Relaxed structures from a DFT study of the etch step (*NH)2(*O)Si(OH) + HF(g) → (*NH)2(*O)SiF + H2O(g) (HF replacing OH) on amorphous Si2N2O with 1.7 NH2, 3.4 OH and 3.4 NH per nm²

They can include metastable forms, forms that only their symmetry keeps from distorting, and reference structures, such as a clean host or a free molecule. Many lattices were held, and may come from another functional. Learned potentials proposed many of the starting structures, and made any amorphous part.

A slab (1 F, 25 H, 38 N, 18 O and 35 Si atoms), relaxed in r2SCAN+rVV10 with the first 43 atoms held:
117
Lattice="10.922 0 0 0.0679 10.7905 0 0 0 25" pbc="T T F"
H 0.708 9.594 6
H 10.115 7.177 6.79
N 0.896 10.101 6.853
H 7.609 5.787 6.981
H 4.85 7.588 7.139
H 3.106 3.447 7.18
H 0.412 4.178 7.151
H 6.426 8.573 7.28
H 3.903 5.499 7.486
H 7.761 3.693 7.649
O 9.733 1.228 7.785
H 4.053 0.94 7.923
N 7.094 8.241 7.956
Si 10.594 10.637 7.956
N 2.712 3.195 8.079
Si 4.576 6.609 8.206
Si 7.427 6.565 8.23
Si 10.137 7.73 8.165
N 9.49 9.339 8.226
N 7.232 0.273 8.261
Si 1.631 9.395 8.302
H 3.095 9.39 8.338
N 7.762 3.069 8.437
Si 1.142 3.917 8.402
H 6.286 0.528 8.525
Si 8.35 1.501 8.583
N 0.922 7.84 8.628
Si 3.59 1.934 8.909
Si 7.85 9.495 8.861
N 6.018 6.035 9.082
N 8.939 6.819 9.06
N 0.775 10.541 9.269
N 3.588 7.161 9.469
O 0.424 2.97 9.571
N 1.164 5.246 9.554
Si 1.85 6.815 9.665
O 4.874 2.335 9.835
O 2.588 1.441 10.069
Si 8.107 3.356 10.133
N 8.503 1.684 10.305
N 9.365 4.446 10.44
Si 9.002 6.091 10.548
Si 0.161 4.258 10.594
Si 1.457 0.44 10.607
N 7.652 9.656 10.613
Si 6.162 5.464 10.728
N 6.687 3.827 10.954
Si 3.833 7.176 11.19
Si 7.766 0.535 11.254
Si 5.572 2.561 11.286
O 10.336 6.603 11.297
N 2.102 7.253 11.349
O 2.448 10.034 11.269
N 7.523 6.307 11.383
O 4.793 5.887 11.496
N 0.427 1.04 11.882
N 6.265 1.105 11.962
O 4.387 8.372 12.147
Si 1.802 8.779 12.065
N 0.131 9.104 12.068
O 4.596 3.356 12.292
N 0.41 4.021 12.327
Si 7.952 9.215 12.331
N 8.797 10.731 12.536
Si 10.415 7.641 12.554
Si 10.463 10.61 12.675
Si 0.821 2.416 12.865
Si 7.987 6.415 13.028
N 8.816 7.914 12.973
N 2.44 2.236 13.323
N 6.63 9.347 13.431
Si 5.918 0.19 13.455
Si 3.673 3.376 13.585
Si 10.731 5.076 13.714
N 0.356 6.744 13.711
N 2.304 8.685 13.717
Si 3.982 8.984 13.664
N 4.3 10.697 13.749
N 8.972 5.165 13.775
O 3.166 4.836 14.061
O 10.893 2.146 14.265
N 6.826 6.451 14.252
O 10.73 10.461 14.301
Si 3.236 1.136 14.413
O 6.586 1.042 14.687
Si 6.44 8.099 14.714
Si 1.367 7.688 14.775
N 4.343 2.444 14.891
O 6.734 3.758 14.888
Si 7.675 5.083 14.988
N 4.771 8.235 14.963
Si 0.322 0.869 15.228
N 0.613 4.564 15.157
Si 6.003 2.389 15.397
Si 2.245 5.038 15.417
H 4.254 7.492 15.429
N 2.009 0.69 15.523
H 0.356 3.656 15.515
H 10.758 9.077 15.553
N 2.35 6.688 15.776
O 0.504 8.478 15.915
O 7.367 8.472 16.006
H 2.283 10.767 16.215
H 3.318 3.339 16.318
H 7.781 7.697 16.416
N 8.263 5.394 16.55
H 9.537 0.891 16.659
O 10.498 0.958 16.659
O 2.925 4.178 16.654
H 9.267 5.419 16.681
H 2.187 6.915 16.752
N 6.295 2.219 17.059
H 4.332 4.826 17.095
F 5.236 5.109 17.262
H 7.792 5.001 17.353
H 6.196 1.311 17.49
H 6.037 2.964 17.689

A slab (1 F, 25 H, 38 N, 18 O and 35 Si atoms), relaxed in r2SCAN+rVV10 with the first 43 atoms held:
117
Lattice="10.922 0 0 0.0679 10.7905 0 0 0 25" pbc="T T F"
H 0.708 9.594 6
H 10.115 7.177 6.79
N 0.896 10.101 6.853
H 7.609 5.787 6.981
H 4.85 7.588 7.139
H 3.106 3.447 7.18
H 0.412 4.178 7.151
H 6.426 8.573 7.28
H 3.903 5.499 7.486
H 7.761 3.693 7.649
O 9.733 1.228 7.785
H 4.053 0.94 7.923
N 7.094 8.241 7.956
Si 10.594 10.637 7.956
N 2.712 3.195 8.079
Si 4.576 6.609 8.206
Si 7.427 6.565 8.23
Si 10.137 7.73 8.165
N 9.49 9.339 8.226
N 7.232 0.273 8.261
Si 1.631 9.395 8.302
H 3.095 9.39 8.338
N 7.762 3.069 8.437
Si 1.142 3.917 8.402
H 6.286 0.528 8.525
Si 8.35 1.501 8.583
N 0.922 7.84 8.628
Si 3.59 1.934 8.909
Si 7.85 9.495 8.861
N 6.018 6.035 9.082
N 8.939 6.819 9.06
N 0.775 10.541 9.269
N 3.588 7.161 9.469
O 0.424 2.97 9.571
N 1.164 5.246 9.554
Si 1.85 6.815 9.665
O 4.874 2.335 9.835
O 2.588 1.441 10.069
Si 8.107 3.356 10.133
N 8.503 1.684 10.305
N 9.365 4.446 10.44
Si 9.002 6.091 10.548
Si 0.161 4.258 10.594
Si 1.458 0.443 10.605
N 7.643 9.657 10.611
Si 6.164 5.465 10.732
N 6.686 3.825 10.957
Si 3.828 7.175 11.189
Si 7.753 0.538 11.253
Si 5.56 2.567 11.293
O 10.341 6.614 11.274
N 2.1 7.265 11.348
O 2.451 10.046 11.283
N 7.528 6.302 11.395
O 4.798 5.896 11.501
N 0.424 1.058 11.868
N 6.252 1.103 11.977
Si 1.803 8.788 12.078
N 0.131 9.117 12.056
O 4.372 8.371 12.153
O 4.581 3.373 12.286
N 0.446 4.034 12.316
Si 7.956 9.209 12.321
Si 10.423 7.646 12.533
N 8.791 10.731 12.529
Si 10.459 10.626 12.642
Si 0.84 2.432 12.852
Si 8.026 6.402 13.036
N 8.827 7.915 12.964
N 2.456 2.208 13.313
N 6.64 9.329 13.428
Si 5.928 0.169 13.47
Si 3.687 3.359 13.608
Si 10.803 5.086 13.731
N 0.36 6.759 13.685
N 2.279 8.702 13.742
Si 3.961 8.943 13.679
N 9.02 5.151 13.768
N 4.315 10.642 13.8
O 10.893 2.191 14.248
O 3.201 4.78 14.159
N 6.894 6.437 14.295
O 10.733 10.504 14.271
Si 3.259 1.115 14.392
O 6.629 1.002 14.704
Si 6.455 8.083 14.702
N 4.391 2.38 14.846
Si 1.302 7.693 14.797
O 6.765 3.736 14.904
N 4.768 8.132 14.936
Si 7.741 5.04 14.984
Si 0.292 0.911 15.199
N 0.7 4.606 15.161
H 4.338 7.255 15.214
Si 6.022 2.359 15.379
H 10.687 9.15 15.419
N 1.995 0.781 15.555
H 0.31 3.799 15.619
Si 2.384 5.015 15.597
N 2.213 6.702 15.811
O 0.374 8.534 15.85
O 7.333 8.539 16.006
H 2.169 0.056 16.249
H 2.059 2.44 16.289
H 2.792 7.146 16.507
H 7.73 7.808 16.494
H 9.522 0.92 16.647
O 10.481 1.004 16.637
F 3.74 5.02 16.609
N 8.314 5.239 16.572
O 2.225 3.34 16.695
H 9.266 5.564 16.687
N 6.297 2.212 17.058
H 3.107 3.28 17.091
H 8.084 4.545 17.268
H 6.202 1.302 17.488
H 5.988 2.94 17.685

A slab (1 F, 25 H, 38 N, 18 O and 35 Si atoms), relaxed in r2SCAN+rVV10 with the first 43 atoms held:
117
Lattice="10.922 0 0 0.0679 10.7905 0 0 0 25" pbc="T T F"
H 0.708 9.594 6
H 10.115 7.177 6.79
N 0.896 10.101 6.853
H 7.609 5.787 6.981
H 4.85 7.588 7.139
H 3.106 3.447 7.18
H 0.412 4.178 7.151
H 6.426 8.573 7.28
H 3.903 5.499 7.486
H 7.761 3.693 7.649
O 9.733 1.228 7.785
H 4.053 0.94 7.923
N 7.094 8.241 7.956
Si 10.594 10.637 7.956
N 2.712 3.195 8.079
Si 4.576 6.609 8.206
Si 7.427 6.565 8.23
Si 10.137 7.73 8.165
N 9.49 9.339 8.226
N 7.232 0.273 8.261
Si 1.631 9.395 8.302
H 3.095 9.39 8.338
N 7.762 3.069 8.437
Si 1.142 3.917 8.402
H 6.286 0.528 8.525
Si 8.35 1.501 8.583
N 0.922 7.84 8.628
Si 3.59 1.934 8.909
Si 7.85 9.495 8.861
N 6.018 6.035 9.082
N 8.939 6.819 9.06
N 0.775 10.541 9.269
N 3.588 7.161 9.469
O 0.424 2.97 9.571
N 1.164 5.246 9.554
Si 1.85 6.815 9.665
O 4.874 2.335 9.835
O 2.588 1.441 10.069
Si 8.107 3.356 10.133
N 8.503 1.684 10.305
N 9.365 4.446 10.44
Si 9.002 6.091 10.548
Si 0.161 4.258 10.594
Si 1.458 0.442 10.607
N 7.648 9.658 10.613
Si 6.164 5.466 10.731
N 6.686 3.828 10.956
Si 3.836 7.179 11.186
Si 7.76 0.54 11.255
Si 5.56 2.569 11.294
O 10.342 6.603 11.283
N 2.105 7.256 11.347
O 2.456 10.037 11.265
N 7.525 6.309 11.392
O 4.798 5.894 11.501
N 0.435 1.045 11.883
N 6.262 1.112 11.972
N 0.137 9.108 12.05
O 4.392 8.378 12.138
Si 1.808 8.784 12.058
O 4.578 3.376 12.289
N 0.423 4.018 12.322
Si 7.959 9.213 12.326
Si 10.427 7.643 12.537
N 8.799 10.731 12.532
Si 10.466 10.612 12.661
Si 0.831 2.417 12.88
Si 8.006 6.416 13.035
N 8.831 7.916 12.968
N 2.447 2.23 13.343
N 6.64 9.34 13.432
Si 5.927 0.188 13.466
Si 3.691 3.358 13.616
Si 10.745 5.068 13.697
N 0.369 6.742 13.688
N 2.308 8.686 13.712
Si 3.988 8.979 13.658
N 8.989 5.153 13.755
N 4.312 10.683 13.766
O 3.207 4.81 14.152
O 10.888 2.131 14.266
N 6.885 6.455 14.302
O 10.733 10.442 14.286
Si 3.25 1.131 14.43
O 6.635 1.019 14.696
Si 6.45 8.104 14.717
Si 1.371 7.681 14.76
N 4.39 2.402 14.86
O 6.739 3.752 14.901
N 4.776 8.204 14.945
Si 7.72 5.048 14.988
N 0.629 4.55 15.117
Si 0.333 0.853 15.206
Si 6.018 2.364 15.389
Si 2.222 5.042 15.44
H 4.247 7.459 15.394
N 2.01 0.671 15.529
H 10.763 9.074 15.509
H 0.202 3.931 15.801
N 2.36 6.699 15.775
O 0.489 8.465 15.894
O 7.346 8.537 16.019
H 2.273 10.716 16.191
H 7.725 7.793 16.504
H 9.513 0.668 16.569
O 10.456 0.864 16.632
N 8.286 5.221 16.578
F 2.719 4.242 16.73
H 9.239 5.535 16.716
H 2.182 6.935 16.746
N 6.316 2.191 17.061
H 8.084 4.475 17.233
H 6.28 1.251 17.431
H 10.754 2.451 17.599
H 5.861 2.825 17.704
O 0.023 3.39 17.762
H 0.971 3.416 17.936

A slab (1 F, 25 H, 38 N, 18 O and 35 Si atoms), relaxed in r2SCAN+rVV10 with the first 43 atoms held:
117
Lattice="10.922 0 0 0.0679 10.7905 0 0 0 25" pbc="T T F"
H 0.708 9.594 6
H 10.115 7.177 6.79
N 0.896 10.101 6.853
H 7.609 5.787 6.981
H 4.85 7.588 7.139
H 3.106 3.447 7.18
H 0.412 4.178 7.151
H 6.426 8.573 7.28
H 3.903 5.499 7.486
H 7.761 3.693 7.649
O 9.733 1.228 7.785
H 4.053 0.94 7.923
N 7.094 8.241 7.956
Si 10.594 10.637 7.956
N 2.712 3.195 8.079
Si 4.576 6.609 8.206
Si 7.427 6.565 8.23
Si 10.137 7.73 8.165
N 9.49 9.339 8.226
N 7.232 0.273 8.261
Si 1.631 9.395 8.302
H 3.095 9.39 8.338
N 7.762 3.069 8.437
Si 1.142 3.917 8.402
H 6.286 0.528 8.525
Si 8.35 1.501 8.583
N 0.922 7.84 8.628
Si 3.59 1.934 8.909
Si 7.85 9.495 8.861
N 6.018 6.035 9.082
N 8.939 6.819 9.06
N 0.775 10.541 9.269
N 3.588 7.161 9.469
O 0.424 2.97 9.571
N 1.164 5.246 9.554
Si 1.85 6.815 9.665
O 4.874 2.335 9.835
O 2.588 1.441 10.069
Si 8.107 3.356 10.133
N 8.503 1.684 10.305
N 9.365 4.446 10.44
Si 9.002 6.091 10.548
Si 0.161 4.258 10.594
Si 1.458 0.439 10.608
N 7.654 9.654 10.613
Si 6.162 5.465 10.729
N 6.687 3.827 10.954
Si 3.834 7.177 11.189
Si 7.767 0.534 11.252
Si 5.571 2.561 11.289
O 10.338 6.607 11.287
N 2.103 7.256 11.348
O 2.452 10.034 11.271
N 7.521 6.308 11.389
O 4.793 5.887 11.498
N 0.435 1.041 11.886
N 6.264 1.1 11.958
O 4.392 8.375 12.142
Si 1.806 8.78 12.068
N 0.136 9.109 12.075
O 4.61 3.354 12.313
N 0.423 4.018 12.319
Si 7.959 9.213 12.329
Si 10.423 7.641 12.548
N 8.8 10.73 12.534
Si 10.466 10.615 12.681
Si 0.833 2.417 12.869
Si 7.996 6.414 13.032
N 8.824 7.913 12.971
N 2.452 2.232 13.334
N 6.637 9.342 13.432
Si 5.925 0.187 13.453
Si 3.685 3.369 13.608
Si 10.739 5.071 13.698
N 8.979 5.15 13.748
N 0.364 6.739 13.696
N 2.31 8.678 13.719
Si 3.987 8.979 13.662
N 4.311 10.691 13.76
O 3.187 4.823 14.104
O 10.897 2.15 14.26
N 6.877 6.457 14.3
O 10.719 10.472 14.31
Si 3.241 1.128 14.426
O 6.611 1.045 14.673
Si 6.449 8.105 14.722
Si 1.37 7.674 14.774
N 4.355 2.432 14.911
O 6.726 3.772 14.944
Si 7.723 5.062 14.995
N 4.775 8.213 14.951
N 0.604 4.568 15.136
Si 0.323 0.883 15.234
Si 6.013 2.373 15.403
Si 2.231 5.021 15.437
H 4.244 7.478 15.415
N 2.008 0.679 15.524
H 10.78 9.099 15.507
H 0.296 3.714 15.577
N 2.343 6.677 15.787
O 0.489 8.473 15.893
O 7.342 8.533 16.023
H 2.272 10.757 16.221
H 3.342 3.357 16.387
H 7.755 7.797 16.491
N 8.328 5.264 16.567
H 9.546 0.926 16.677
O 10.507 0.983 16.665
O 2.797 4.115 16.688
H 9.293 5.553 16.677
H 2.151 6.895 16.762
N 6.321 2.16 17.063
H 8.09 4.587 17.279
H 6.263 1.226 17.442
H 6.015 2.838 17.745
H 1.636 4.103 17.896
F 0.878 4.324 18.417

A slab (1 F, 25 H, 38 N, 18 O and 35 Si atoms), relaxed in r2SCAN+rVV10 with the first 43 atoms held:
117
Lattice="10.922 0 0 0.0679 10.7905 0 0 0 25" pbc="T T F"
H 0.708 9.594 6
H 10.115 7.177 6.79
N 0.896 10.101 6.853
H 7.609 5.787 6.981
H 4.85 7.588 7.139
H 3.106 3.447 7.18
H 0.412 4.178 7.151
H 6.426 8.573 7.28
H 3.903 5.499 7.486
H 7.761 3.693 7.649
O 9.733 1.228 7.785
H 4.053 0.94 7.923
N 7.094 8.241 7.956
Si 10.594 10.637 7.956
N 2.712 3.195 8.079
Si 4.576 6.609 8.206
Si 7.427 6.565 8.23
Si 10.137 7.73 8.165
N 9.49 9.339 8.226
N 7.232 0.273 8.261
Si 1.631 9.395 8.302
H 3.095 9.39 8.338
N 7.762 3.069 8.437
Si 1.142 3.917 8.402
H 6.286 0.528 8.525
Si 8.35 1.501 8.583
N 0.922 7.84 8.628
Si 3.59 1.934 8.909
Si 7.85 9.495 8.861
N 6.018 6.035 9.082
N 8.939 6.819 9.06
N 0.775 10.541 9.269
N 3.588 7.161 9.469
O 0.424 2.97 9.571
N 1.164 5.246 9.554
Si 1.85 6.815 9.665
O 4.874 2.335 9.835
O 2.588 1.441 10.069
Si 8.107 3.356 10.133
N 8.503 1.684 10.305
N 9.365 4.446 10.44
Si 9.002 6.091 10.548
Si 0.161 4.258 10.594
Si 1.457 0.44 10.607
N 7.652 9.655 10.613
Si 6.162 5.465 10.728
N 6.687 3.827 10.954
Si 3.833 7.176 11.19
Si 7.766 0.534 11.253
Si 5.572 2.561 11.287
O 10.336 6.603 11.296
N 2.102 7.254 11.349
O 2.449 10.033 11.269
N 7.523 6.306 11.384
O 4.793 5.887 11.496
N 0.429 1.04 11.884
N 6.265 1.103 11.959
O 4.388 8.372 12.146
Si 1.803 8.779 12.065
N 0.131 9.104 12.071
O 4.601 3.356 12.296
N 0.41 4.021 12.327
Si 7.953 9.214 12.33
N 8.797 10.73 12.535
Si 10.416 7.64 12.554
Si 10.463 10.61 12.677
Si 0.822 2.417 12.865
Si 7.988 6.414 13.03
N 8.817 7.913 12.973
N 2.442 2.236 13.324
N 6.63 9.346 13.431
Si 5.919 0.19 13.453
Si 3.675 3.376 13.588
Si 10.732 5.075 13.715
N 0.357 6.743 13.71
N 2.304 8.685 13.717
Si 3.983 8.984 13.663
N 4.302 10.697 13.749
N 8.972 5.164 13.778
O 3.169 4.836 14.065
O 10.895 2.148 14.264
N 6.83 6.452 14.257
O 10.724 10.464 14.303
Si 3.236 1.135 14.414
O 6.59 1.046 14.681
Si 6.441 8.101 14.714
Si 1.367 7.686 14.774
N 4.343 2.443 14.895
O 6.729 3.764 14.905
Si 7.678 5.083 14.994
N 4.771 8.234 14.961
Si 0.322 0.872 15.229
N 0.615 4.565 15.158
Si 6.004 2.386 15.401
Si 2.247 5.038 15.42
H 4.252 7.493 15.427
N 2.008 0.688 15.521
H 0.355 3.661 15.524
H 10.76 9.081 15.545
N 2.351 6.689 15.777
O 0.501 8.479 15.911
O 7.367 8.479 16.005
H 2.281 10.765 16.214
H 3.322 3.339 16.317
H 7.768 7.706 16.429
N 8.264 5.389 16.557
H 9.537 0.899 16.661
O 10.498 0.965 16.66
O 2.921 4.174 16.657
H 9.265 5.454 16.688
H 2.188 6.917 16.754
N 6.296 2.2 17.062
H 4.317 4.797 17.169
H 7.807 4.975 17.357
F 5.217 5.056 17.383
H 6.206 1.286 17.48
H 6.027 2.935 17.7

A slab (1 F, 23 H, 38 N, 17 O and 35 Si atoms), relaxed in r2SCAN+rVV10 with the first 43 atoms held:
114
Lattice="10.922 0 0 0.0679 10.7905 0 0 0 25" pbc="T T F"
H 0.708 9.594 6
H 10.115 7.177 6.79
N 0.896 10.101 6.853
H 7.609 5.787 6.981
H 4.85 7.588 7.139
H 3.106 3.447 7.18
H 0.412 4.178 7.151
H 6.426 8.573 7.28
H 3.903 5.499 7.486
H 7.761 3.693 7.649
O 9.733 1.228 7.785
H 4.053 0.94 7.923
N 7.094 8.241 7.956
Si 10.594 10.637 7.956
N 2.712 3.195 8.079
Si 4.576 6.609 8.206
Si 7.427 6.565 8.23
Si 10.137 7.73 8.165
N 9.49 9.339 8.226
N 7.232 0.273 8.261
Si 1.631 9.395 8.302
H 3.095 9.39 8.338
N 7.762 3.069 8.437
Si 1.142 3.917 8.402
H 6.286 0.528 8.525
Si 8.35 1.501 8.583
N 0.922 7.84 8.628
Si 3.59 1.934 8.909
Si 7.85 9.495 8.861
N 6.018 6.035 9.082
N 8.939 6.819 9.06
N 0.775 10.541 9.269
N 3.588 7.161 9.469
O 0.424 2.97 9.571
N 1.164 5.246 9.554
Si 1.85 6.815 9.665
O 4.874 2.335 9.835
O 2.588 1.441 10.069
Si 8.107 3.356 10.133
N 8.503 1.684 10.305
N 9.365 4.446 10.44
Si 9.002 6.091 10.548
Si 0.161 4.258 10.594
Si 1.458 0.441 10.607
N 7.65 9.659 10.614
Si 6.163 5.466 10.729
N 6.687 3.828 10.956
Si 3.835 7.178 11.187
Si 7.762 0.539 11.256
Si 5.562 2.569 11.293
O 10.34 6.604 11.289
N 2.104 7.255 11.348
O 2.453 10.035 11.266
N 7.523 6.31 11.388
O 4.798 5.894 11.5
N 0.433 1.041 11.884
N 6.264 1.112 11.971
O 4.391 8.377 12.139
Si 1.808 8.782 12.062
N 0.136 9.107 12.067
O 4.582 3.38 12.285
N 0.423 4.017 12.323
Si 7.958 9.214 12.327
Si 10.424 7.642 12.545
N 8.799 10.731 12.534
Si 10.466 10.613 12.674
Si 0.839 2.413 12.869
Si 8 6.417 13.03
N 8.827 7.915 12.97
N 2.453 2.232 13.334
N 6.638 9.338 13.431
Si 5.929 0.187 13.465
Si 3.694 3.362 13.611
Si 10.742 5.072 13.697
N 8.984 5.154 13.748
N 0.363 6.74 13.699
N 2.309 8.683 13.714
Si 3.988 8.979 13.659
N 4.315 10.682 13.761
O 3.202 4.811 14.144
O 10.906 2.143 14.267
N 6.873 6.451 14.291
O 10.729 10.463 14.301
Si 3.255 1.131 14.424
O 6.637 1.018 14.694
Si 6.448 8.1 14.716
Si 1.368 7.685 14.765
N 4.393 2.402 14.851
O 6.74 3.75 14.9
N 4.774 8.205 14.947
Si 7.714 5.05 14.977
N 0.601 4.565 15.15
Si 0.34 0.866 15.228
Si 6.017 2.362 15.386
Si 2.222 5.036 15.441
H 4.247 7.461 15.399
N 2.02 0.669 15.518
H 0.345 3.651 15.495
H 10.773 9.096 15.511
N 2.342 6.69 15.779
O 0.485 8.473 15.894
O 7.341 8.519 16.023
H 2.294 10.76 16.224
H 7.756 7.775 16.476
H 9.549 0.868 16.643
N 8.295 5.25 16.562
O 10.508 0.951 16.658
F 2.737 4.211 16.695
H 9.266 5.517 16.67
H 2.163 6.921 16.752
N 6.309 2.196 17.061
H 8.04 4.556 17.253
H 6.29 1.252 17.425
H 5.814 2.809 17.694
